Relaxed surfaces of TiV2C3 (Immm)

Miller indices refer to the conventional cell with roughly a = 3.0 Å, b = 8.9 Å, c = 4.2 Å. A slab's termination, or an adsorbate's site, needn't be the most stable one. Unless it was free, the lattice is the bulk crystal's, which may come from another functional.

A (130) slab (15 C, 5 Ti and 10 V atoms), relaxed in r2SCAN:
30
Lattice="4.2066 0 0 -2.1033 6.2993 0 0 0 23.1449" pbc="T T F"
C 0 2.052 7.342
C 2.103 4.203 7.326
C 2.103 0.025 7.363
Ti 0 4.2 7.42
V 2.103 2.074 7.537
V 2.103 6.296 7.527
C 2.103 2.096 9.45
C 2.103 6.272 9.442
Ti 0 2.119 9.523
C 0 4.222 9.472
V 2.103 4.202 9.512
V 0 6.265 9.531
V 2.103 2.105 11.548
C 2.103 4.178 11.549
Ti 0 0 11.572
C 2.103 0 11.572
C 0 2.121 11.596
V 0 4.194 11.597
V 2.103 0.035 13.614
V 0 2.097 13.633
Ti 2.103 4.181 13.622
C 0 0.027 13.703
C 2.103 2.077 13.673
C 0 4.204 13.695
V 0 0.004 15.618
V 0 4.225 15.608
Ti 2.103 2.099 15.725
C 0 2.096 15.819
C 2.103 4.247 15.802
C 0 6.274 15.782

A (001) slab (15 C, 5 Ti and 10 V atoms), relaxed in r2SCAN:
30
Lattice="2.9708 0 0 0 8.9048 0 0 0 23.1132" pbc="T T F"
C 0 0 7.326
C 0 2.912 7.317
C 0 5.993 7.317
Ti 1.485 4.452 7.387
V 1.485 1.466 7.521
V 1.485 7.439 7.521
C 1.485 1.518 9.445
C 1.485 4.452 9.42
C 1.485 7.386 9.445
Ti 0 0 9.501
V 0 3.016 9.498
V 0 5.889 9.498
C 0 0 11.557
V 1.485 1.47 11.557
C 0 2.937 11.557
Ti 1.485 4.452 11.557
C 0 5.967 11.557
V 1.485 7.434 11.557
Ti 0 0 13.612
V 0 3.016 13.615
V 0 5.889 13.615
C 1.485 1.518 13.668
C 1.485 4.452 13.694
C 1.485 7.386 13.668
V 1.485 1.466 15.592
V 1.485 7.439 15.592
Ti 1.485 4.452 15.726
C 0 0 15.787
C 0 2.912 15.796
C 0 5.993 15.796
